Relaxed surfaces of Ti8ON3 (Cmmm)

Miller indices refer to the conventional cell with roughly a = 7.0 Å, b = 7.0 Å, c = 6.0 Å. A slab's termination, or an adsorbate's site, needn't be the most stable one. Unless it was free, the lattice is the bulk crystal's, which may come from another functional.

A (100) slab (9 N, 3 O and 24 Ti atoms), relaxed in RPBE:
36
Lattice="6.0938 0 0 0 7.06 0 0 0 24.6349" pbc="T T F"
Ti 0 0 7.49
Ti 3.047 0 7.5
O 0 3.53 8.691
N 3.047 3.53 8.709
N 1.52 0 8.806
N 4.574 0 8.806
Ti 1.546 2.115 8.804
Ti 4.548 2.115 8.804
Ti 1.546 4.945 8.804
Ti 4.548 4.945 8.804
Ti 0 0 10.212
Ti 3.047 0 10.228
Ti 0 3.53 10.89
Ti 3.047 3.53 10.889
O 0 0 12.317
N 3.047 0 12.317
Ti 1.537 1.457 12.317
Ti 4.556 1.457 12.317
N 1.522 3.53 12.317
N 4.572 3.53 12.317
Ti 1.537 5.603 12.317
Ti 4.556 5.603 12.317
Ti 0 3.53 13.745
Ti 3.047 3.53 13.746
Ti 0 0 14.423
Ti 3.047 0 14.407
N 1.52 0 15.828
N 4.574 0 15.828
Ti 1.546 2.115 15.83
Ti 4.548 2.115 15.83
Ti 1.546 4.945 15.83
Ti 4.548 4.945 15.83
O 0 3.53 15.944
N 3.047 3.53 15.926
Ti 0 0 17.145
Ti 3.047 0 17.135

A (100) slab with CO added as an adsorbate (1 C, 9 N, 4 O and 24 Ti atoms), relaxed in RPBE with the first 24 atoms held:
38
Lattice="6.0938 0 0 0 7.06 0 0 0 24.6349" pbc="T T F"
Ti 0 0 6.24
Ti 3.047 0 6.25
O 0 3.53 7.441
N 3.047 3.53 7.459
N 1.52 0 7.556
N 4.574 0 7.556
Ti 1.546 2.115 7.554
Ti 4.548 2.115 7.554
Ti 1.546 4.945 7.554
Ti 4.548 4.945 7.554
Ti 0 0 8.962
Ti 3.047 0 8.978
Ti 0 3.53 9.64
Ti 3.047 3.53 9.639
O 0 0 11.067
N 3.047 0 11.067
Ti 1.537 1.457 11.067
Ti 4.556 1.457 11.067
N 1.522 3.53 11.067
N 4.572 3.53 11.067
Ti 1.537 5.603 11.067
Ti 4.556 5.603 11.067
Ti 0 3.53 12.495
Ti 3.047 3.53 12.496
Ti 0.042 0.028 13.192
Ti 3.005 0.031 13.17
Ti 1.535 2.14 14.516
Ti 4.544 4.929 14.511
Ti 1.539 4.978 14.531
N 4.568 7.014 14.493
N 3.018 3.566 14.646
N 1.52 0.037 14.694
Ti 4.542 2.101 14.749
O 0.018 3.562 14.661
Ti 3.16 7.057 15.962
Ti 5.969 7.051 15.975
C 4.581 1.555 16.655
O 4.571 0.466 17.458

A (100) slab with CO added as an adsorbate (1 C, 9 N, 4 O and 24 Ti atoms), relaxed in RPBE with the first 24 atoms held:
38
Lattice="6.0938 0 0 0 7.06 0 0 0 24.6349" pbc="T T F"
Ti 0 0 6.24
Ti 3.047 0 6.25
O 0 3.53 7.441
N 3.047 3.53 7.459
N 1.52 0 7.556
N 4.574 0 7.556
Ti 1.546 2.115 7.554
Ti 4.548 2.115 7.554
Ti 1.546 4.945 7.554
Ti 4.548 4.945 7.554
Ti 0 0 8.962
Ti 3.047 0 8.978
Ti 0 3.53 9.64
Ti 3.047 3.53 9.639
O 0 0 11.067
N 3.047 0 11.067
Ti 1.537 1.457 11.067
Ti 4.556 1.457 11.067
N 1.522 3.53 11.067
N 4.572 3.53 11.067
Ti 1.537 5.603 11.067
Ti 4.556 5.603 11.067
Ti 0 3.53 12.495
Ti 3.047 3.53 12.496
Ti 3.061 0 13.157
Ti 6.081 0 13.178
N 1.535 0 14.503
Ti 4.556 2.118 14.533
Ti 4.556 4.942 14.533
Ti 1.543 2.121 14.563
Ti 1.543 4.939 14.563
N 4.563 0 14.685
O 0.002 3.53 14.692
N 3.053 3.53 14.681
Ti 0.135 0 15.949
Ti 2.944 0 15.973
C 1.446 0 17.471
O 2.561 0 18.031
